Relaxed structures from a DFT study of Ti(OiPr)4 adsorbed on bare InP(110)

They can include metastable forms and reference structures, such as a clean host or a free molecule. Learned potentials proposed many of the starting structures, and made any amorphous part.

A slab (C12H28In40O4P40Ti), relaxed in r2SCAN+rVV10 with the first 32 atoms held:
125
Lattice="14.4172 0 0 -4.8057 13.5927 0 0 0 33" pbc="T T F"
P 2.554 0.742 5
P 9.763 0.742 5
P 4.957 4.141 5
P 12.166 4.141 5
P 0.152 7.539 5
P 7.36 7.539 5
P 2.554 10.937 5
P 9.763 10.937 5
In 2.741 3.159 5.65
In 9.95 3.159 5.65
In -2.065 6.557 5.65
In 5.144 6.557 5.65
In 0.338 9.956 5.65
In 7.547 9.956 5.65
In -4.468 13.354 5.65
In 2.741 13.354 5.65
In 3.592 0.009 7.231
In 10.8 0.009 7.231
In 5.995 3.407 7.231
In 13.203 3.407 7.231
In 1.189 6.805 7.231
In 8.397 6.805 7.231
In 3.592 10.204 7.231
In 10.8 10.204 7.231
P 6.001 0.854 7.311
P 13.209 0.854 7.311
P 1.195 4.252 7.311
P 8.403 4.252 7.311
P 3.598 7.651 7.311
P 10.806 7.651 7.311
P -1.208 11.049 7.311
P 6.001 11.049 7.311
In 7.196 0.014 9.421
P 2.443 0.823 9.394
P 9.625 0.835 9.381
In 2.414 3.385 9.383
In 9.612 3.398 9.395
P 4.842 4.21 9.392
P 12.036 4.233 9.387
In -2.402 6.797 9.396
In 4.824 6.768 9.373
P 0.02 7.637 9.383
P 7.245 7.62 9.394
In -0.017 10.2 9.42
In 7.242 10.186 9.373
P 2.407 11.041 9.356
P 9.659 11.023 9.392
In -4.787 13.587 9.382
P 13.189 0.859 11.437
P 1.183 4.273 11.439
P 3.593 7.633 11.428
In 3.633 10.175 11.421
P 6.016 11.059 11.428
In 10.778 0.018 11.53
P 6.008 0.847 11.528
In 13.203 3.408 11.535
P 8.399 4.25 11.487
In 1.17 6.828 11.539
P 10.808 7.655 11.488
P -1.202 11.045 11.522
In 3.598 0.004 11.556
In 5.99 3.394 11.557
In 8.401 6.803 11.557
In -3.609 10.212 11.557
In 9.962 3.148 13.132
In 2.715 3.19 13.102
In -2.049 6.552 13.135
In 5.129 6.577 13.105
In 7.521 9.966 13.111
In -4.506 13.366 13.102
In 0.291 10.001 13.295
In 2.692 13.379 13.296
P 2.615 10.892 13.591
P 2.502 0.779 13.747
P 9.793 0.735 13.77
P 12.175 4.135 13.776
P 4.927 4.168 13.774
P 0.165 7.522 13.78
P 7.338 7.554 13.784
P 9.728 10.954 13.776
H 6.537 1.884 15.022
H -1.94 10.006 15.126
O -0.107 10.88 15.37
O 1.74 13.465 15.386
H 3.744 9.355 15.621
H 5.029 11.456 15.584
H -2.277 12.372 15.739
H 4.299 1.203 15.872
C 6.454 1.234 15.904
C -1.364 10.437 15.958
Ti 1.402 11.754 16.155
H 8.57 1.295 16.34
H 6.009 10.15 16.291
C 5.125 10.777 16.435
C 5.109 1.485 16.548
H -0.53 8.529 16.529
C -2.139 11.612 16.51
C 3.888 9.908 16.561
O 2.745 10.732 16.723
C 7.618 1.499 16.834
H 5.012 2.551 16.765
H -3.125 11.276 16.836
C -1.087 9.352 16.979
H 7.606 2.543 17.153
H 5.271 11.373 17.339
H -2.028 8.961 17.372
H -1.617 12.061 17.355
H 5.009 0.922 17.477
H 4.798 8.254 17.593
H 7.54 0.868 17.721
C 3.957 8.937 17.725
H 3.04 8.349 17.786
H -0.509 9.754 17.814
O 0.784 12.166 17.782
H 4.092 9.477 18.665
H 1.347 10.667 19.05
H 3.117 12.398 19.019
C 1.07 11.728 19.111
H -1.009 11.309 19.552
C 2.246 12.509 19.667
H 1.995 13.568 19.75
C -0.18 11.891 19.955
H -0.478 12.941 19.985
H 2.504 12.137 20.66
H 0.011 11.556 20.976

A slab (C12H28In40O4P40Ti), relaxed in r2SCAN+rVV10 with the first 32 atoms held:
125
Lattice="14.4172 0 0 -4.8057 13.5927 0 0 0 33" pbc="T T F"
P 2.554 0.742 5
P 9.763 0.742 5
P 4.957 4.141 5
P 12.166 4.141 5
P 0.152 7.539 5
P 7.36 7.539 5
P 2.554 10.937 5
P 9.763 10.937 5
In 2.741 3.159 5.65
In 9.95 3.159 5.65
In -2.065 6.557 5.65
In 5.144 6.557 5.65
In 0.338 9.956 5.65
In 7.547 9.956 5.65
In -4.468 13.354 5.65
In 2.741 13.354 5.65
In 3.592 0.009 7.231
In 10.8 0.009 7.231
In 5.995 3.407 7.231
In 13.203 3.407 7.231
In 1.189 6.805 7.231
In 8.397 6.805 7.231
In 3.592 10.204 7.231
In 10.8 10.204 7.231
P 6.001 0.854 7.311
P 13.209 0.854 7.311
P 1.195 4.252 7.311
P 8.403 4.252 7.311
P 3.598 7.651 7.311
P 10.806 7.651 7.311
P -1.208 11.049 7.311
P 6.001 11.049 7.311
In 7.193 0.005 9.419
P 2.451 0.829 9.391
P 9.617 0.847 9.356
In 2.421 3.393 9.382
In 9.598 3.413 9.422
P 4.845 4.221 9.394
P 12.028 4.232 9.382
In -2.404 6.795 9.396
In 4.817 6.782 9.383
P 0.022 7.629 9.388
P 7.245 7.608 9.393
In 0.001 10.193 9.394
In 7.227 10.164 9.373
P 2.422 11.034 9.382
P 9.647 11.018 9.394
In -4.771 13.584 9.371
P 13.23 0.863 11.429
P 1.175 4.255 11.438
P 3.588 7.667 11.44
P 5.996 11.027 11.429
In 6.044 13.568 11.416
P 6.007 0.851 11.52
In 13.179 3.415 11.533
P 8.409 4.249 11.528
In 1.189 6.804 11.536
P 10.802 7.647 11.489
In 3.574 10.221 11.535
P -1.208 11.052 11.485
In 3.602 0.016 11.555
In 6.001 3.403 11.557
In 8.39 6.796 11.561
In 10.802 10.2 11.556
In 2.704 3.169 13.102
In -2.053 6.545 13.134
In 5.118 6.586 13.107
In 0.35 9.948 13.13
In 7.526 9.976 13.117
In -4.485 13.359 13.107
In 9.9 3.191 13.296
In 2.694 13.393 13.287
P 9.82 0.706 13.574
P 2.526 0.756 13.775
P 12.195 4.133 13.774
P 4.905 4.174 13.75
P 0.161 7.532 13.776
P 7.33 7.565 13.782
P 2.565 10.915 13.772
P 9.741 10.951 13.785
H 8.937 5.246 15.057
H 0.475 13.387 15.14
O 7.123 0.65 15.373
O 8.965 3.23 15.393
H 5.248 11.671 15.481
H 6.785 13.589 15.538
H 4.971 2.16 15.765
H 6.703 4.531 15.886
C 8.857 4.583 15.93
C 5.867 0.214 15.969
Ti 8.651 1.501 16.144
H 6.819 11.172 16.159
C 5.931 11.79 16.325
H 10.97 4.665 16.373
C 5.11 1.396 16.533
H 1.88 11.888 16.52
C 6.335 13.244 16.479
C 7.506 4.811 16.571
O 9.979 0.438 16.688
H 7.398 5.873 16.803
H 4.123 1.069 16.868
C 10.015 4.847 16.868
C 1.337 12.714 16.982
H 9.989 5.886 17.204
H 5.43 11.431 17.227
H 5.645 1.837 17.374
H 0.396 12.332 17.385
H 7.407 4.234 17.491
H 8.217 12.903 17.461
C 7.302 13.476 17.625
H 12.371 0.939 17.697
H 9.942 4.202 17.744
O 8.063 1.902 17.785
H 1.931 13.105 17.811
H 6.859 13.157 18.571
H 8.638 0.386 19.026
H 10.399 2.129 19.017
C 8.357 1.444 19.106
H 6.281 1.012 19.551
C 9.531 2.222 19.67
H 9.273 3.278 19.775
C 7.11 1.589 19.96
H 6.811 2.637 20.011
H 9.796 1.833 20.655
H 7.309 1.236 20.973

A slab (C12H28In40O4P40Ti), relaxed in r2SCAN+rVV10 with the first 32 atoms held:
125
Lattice="14.4172 0 0 -4.8057 13.5927 0 0 0 33" pbc="T T F"
P 2.554 0.742 5
P 9.763 0.742 5
P 4.957 4.141 5
P 12.166 4.141 5
P 0.152 7.539 5
P 7.36 7.539 5
P 2.554 10.937 5
P 9.763 10.937 5
In 2.741 3.159 5.65
In 9.95 3.159 5.65
In -2.065 6.557 5.65
In 5.144 6.557 5.65
In 0.338 9.956 5.65
In 7.547 9.956 5.65
In -4.468 13.354 5.65
In 2.741 13.354 5.65
In 3.592 0.009 7.231
In 10.8 0.009 7.231
In 5.995 3.407 7.231
In 13.203 3.407 7.231
In 1.189 6.805 7.231
In 8.397 6.805 7.231
In 3.592 10.204 7.231
In 10.8 10.204 7.231
P 6.001 0.854 7.311
P 13.209 0.854 7.311
P 1.195 4.252 7.311
P 8.403 4.252 7.311
P 3.598 7.651 7.311
P 10.806 7.651 7.311
P -1.208 11.049 7.311
P 6.001 11.049 7.311
In 7.192 0.011 9.416
P 2.453 0.815 9.404
P 9.62 0.839 9.373
In 2.417 3.379 9.384
In 9.61 3.401 9.395
P 4.84 4.217 9.387
P 12.035 4.237 9.385
In -2.405 6.801 9.399
In 4.827 6.773 9.373
P 0.017 7.636 9.384
P 7.249 7.619 9.395
In -0.037 10.202 9.443
In 7.252 10.183 9.364
P 2.389 11.039 9.351
P 9.666 11.022 9.394
In -4.776 13.585 9.375
P 13.2 0.87 11.418
P 1.199 4.259 11.448
P 3.594 7.63 11.431
In 3.63 10.17 11.401
P 5.997 11.068 11.393
In 10.795 0.026 11.507
P 5.991 0.862 11.506
In -1.206 3.415 11.526
P 8.4 4.25 11.489
In 1.177 6.818 11.53
P 10.809 7.659 11.496
In 5.984 3.406 11.552
In 8.403 6.803 11.56
In 10.795 10.218 11.577
P -1.203 11.027 11.576
In -1.216 13.579 11.582
In 2.713 3.157 13.123
In 9.979 3.152 13.12
In -2.04 6.549 13.13
In 5.117 6.562 13.115
In 7.465 9.96 13.083
In -4.525 13.371 13.101
In 2.72 13.436 13.241
In 0.288 9.989 13.388
P 2.595 10.946 13.54
P 9.826 0.739 13.748
P 2.494 0.745 13.787
P 12.189 4.136 13.772
P 4.926 4.152 13.78
P 0.185 7.492 13.778
P 7.324 7.555 13.777
P 9.647 10.965 13.756
H -2.047 9.47 15.025
H 6.814 1.953 15.127
H 4.744 10.428 15.166
H -2.263 11.225 15.2
O 1.904 13.517 15.347
O 0.285 10.754 15.584
H 3.278 8.525 15.663
C -2.068 10.298 15.742
H 4.517 1.328 15.814
C 6.664 1.244 15.954
H 4.96 8.109 16.077
Ti 1.831 11.768 16.121
C 4.503 10.209 16.219
C 4.111 8.748 16.335
H -2.911 10.123 16.413
H 8.761 1.195 16.463
H -0.294 8.293 16.528
C -0.774 10.396 16.51
C 5.299 1.502 16.554
O 3.396 11.023 16.56
H 6.566 10.009 16.799
C 7.802 1.395 16.943
H 5.236 2.542 16.88
H 5.909 11.645 16.999
C 5.684 10.582 17.097
C -0.398 9.119 17.235
H -0.852 11.218 17.226
H 7.816 2.412 17.342
H 5.122 0.849 17.41
H 3.805 8.516 17.358
H 7.678 0.701 17.777
H 0.552 9.242 17.76
O 1.244 12.193 17.751
H -1.166 8.859 17.966
H 5.469 10.361 18.145
H 3.502 11.914 19.137
C 1.382 12.33 19.154
H 1.522 13.403 19.349
H 2.486 10.504 19.447
H -0.757 12.432 19.439
C 2.601 11.572 19.645
H -0.067 10.813 19.656
C 0.098 11.878 19.828
H 2.722 11.716 20.72
H 0.16 12.048 20.904

A slab (C12H28In40O4P40Ti), relaxed in r2SCAN+rVV10 with the first 32 atoms held:
125
Lattice="14.4172 0 0 -4.8057 13.5927 0 0 0 33" pbc="T T F"
P 2.554 0.742 5
P 9.763 0.742 5
P 4.957 4.141 5
P 12.166 4.141 5
P 0.152 7.539 5
P 7.36 7.539 5
P 2.554 10.937 5
P 9.763 10.937 5
In 2.741 3.159 5.65
In 9.95 3.159 5.65
In -2.065 6.557 5.65
In 5.144 6.557 5.65
In 0.338 9.956 5.65
In 7.547 9.956 5.65
In -4.468 13.354 5.65
In 2.741 13.354 5.65
In 3.592 0.009 7.231
In 10.8 0.009 7.231
In 5.995 3.407 7.231
In 13.203 3.407 7.231
In 1.189 6.805 7.231
In 8.397 6.805 7.231
In 3.592 10.204 7.231
In 10.8 10.204 7.231
P 6.001 0.854 7.311
P 13.209 0.854 7.311
P 1.195 4.252 7.311
P 8.403 4.252 7.311
P 3.598 7.651 7.311
P 10.806 7.651 7.311
P -1.208 11.049 7.311
P 6.001 11.049 7.311
In 7.173 0.007 9.443
P 2.458 0.827 9.394
P 9.599 0.843 9.354
In 2.432 3.39 9.375
In 9.595 3.408 9.416
P 4.856 4.214 9.404
P 12.024 4.234 9.375
In -2.401 6.795 9.391
In 4.819 6.778 9.383
P 0.022 7.636 9.385
P 7.243 7.617 9.387
In 0.001 10.2 9.397
In 7.23 10.173 9.374
P 2.424 11.034 9.386
P 9.652 11.019 9.393
In -4.763 13.583 9.364
P 13.206 0.874 11.393
P 1.186 4.27 11.419
P 3.603 7.658 11.448
P 6 11.03 11.436
In 6.032 13.571 11.409
In 13.199 3.424 11.511
P 8.395 4.258 11.508
In 1.199 6.815 11.525
In 8.388 6.802 11.548
P 10.803 7.648 11.479
In 3.583 10.217 11.533
P -1.202 11.058 11.493
In 3.587 0.025 11.578
P 6.006 0.832 11.575
In 5.993 3.384 11.581
In -3.607 10.199 11.552
In 2.684 3.177 13.102
In -2.036 6.559 13.113
In 5.118 6.554 13.122
In 0.365 9.949 13.128
In 7.531 9.956 13.111
In -4.551 13.355 13.085
In 9.931 3.24 13.243
In 2.691 13.39 13.388
P 9.802 0.753 13.553
P 12.226 4.149 13.748
P 2.437 0.771 13.755
P 4.898 4.142 13.788
P 0.174 7.536 13.771
P 7.333 7.548 13.777
P 2.589 10.893 13.78
P 9.739 10.945 13.766
H 12.47 0.706 14.798
H 0.374 12.813 15.029
H 9.325 5.346 15.145
H 4.922 0.971 15.185
H 6.223 12.225 15.193
O 9.142 3.324 15.374
O 7.48 0.572 15.582
C 5.137 0.055 15.737
H 6.986 4.819 15.74
C 12.793 0.676 15.844
H 13.722 0.105 15.935
C 9.118 4.651 15.971
Ti 9.024 1.585 16.148
H 12.978 1.701 16.167
C 6.575 12.201 16.229
H 7.464 11.57 16.292
H -0.508 13.461 16.408
C 6.427 0.195 16.505
C 7.741 4.952 16.516
H 2.156 11.698 16.547
H 11.193 4.538 16.551
C 11.707 0.021 16.685
O 10.54 0.819 16.661
H 5.789 11.765 16.848
H 7.7 5.988 16.857
C 10.225 4.767 17
H 6.321 1.022 17.213
C 2.029 12.528 17.245
H 7.507 4.291 17.351
H 10.257 5.783 17.4
H 7.234 13.587 17.733
O 8.346 1.981 17.758
H 10.045 4.077 17.826
H 2.975 12.678 17.772
H 1.267 12.254 17.978
H 9.919 0.286 19.14
C 8.31 1.732 19.154
H 7.546 0.957 19.314
H 10.435 1.947 19.451
H 6.914 3.346 19.494
C 9.65 1.213 19.645
H 8.611 3.79 19.736
C 7.874 2.997 19.874
H 9.604 1.026 20.719
H 7.773 2.801 20.943

The free adsorbate (C12H28O4Ti), relaxed in r2SCAN+rVV10:
45
C12H28O4Ti
Ti -0.121 0.168 -0.863
C 3.442 -1.533 0.202
C 2.503 -1.51 -0.993
C 1.808 -2.843 -1.207
O 1.55 -0.489 -0.8
H 3.905 -0.556 0.342
H 2.885 -1.786 1.107
H 4.229 -2.276 0.061
H 3.078 -1.255 -1.894
H 1.249 -3.118 -0.309
H 1.108 -2.78 -2.041
H 2.534 -3.63 -1.417
C 0.922 0.752 2.606
C -0.315 -0.014 2.168
C -1.506 0.245 3.073
O -0.665 0.358 0.847
H 1.747 0.562 1.918
H 0.713 1.824 2.616
H 1.229 0.449 3.609
H -0.087 -1.09 2.173
H -2.38 -0.307 2.723
H -1.287 -0.063 4.097
H -1.749 1.309 3.072
C -3.574 -0.745 -1.202
C -2.429 -1.693 -1.517
C -2.215 -2.72 -0.417
O -1.243 -0.952 -1.728
H -4.513 -1.293 -1.099
H -3.372 -0.22 -0.265
H -3.686 -0.007 -1.996
H -2.642 -2.216 -2.459
H -1.992 -2.211 0.525
H -1.381 -3.378 -0.664
H -3.109 -3.33 -0.275
C 1.746 3.031 -0.877
C 0.335 3.087 -1.443
C -0.625 3.818 -0.519
O -0.152 1.782 -1.689
H 2.155 4.036 -0.754
H 2.402 2.465 -1.539
H 1.741 2.541 0.1
H 0.362 3.6 -2.413
H -0.296 4.846 -0.35
H -1.626 3.839 -0.952
H -0.677 3.304 0.443
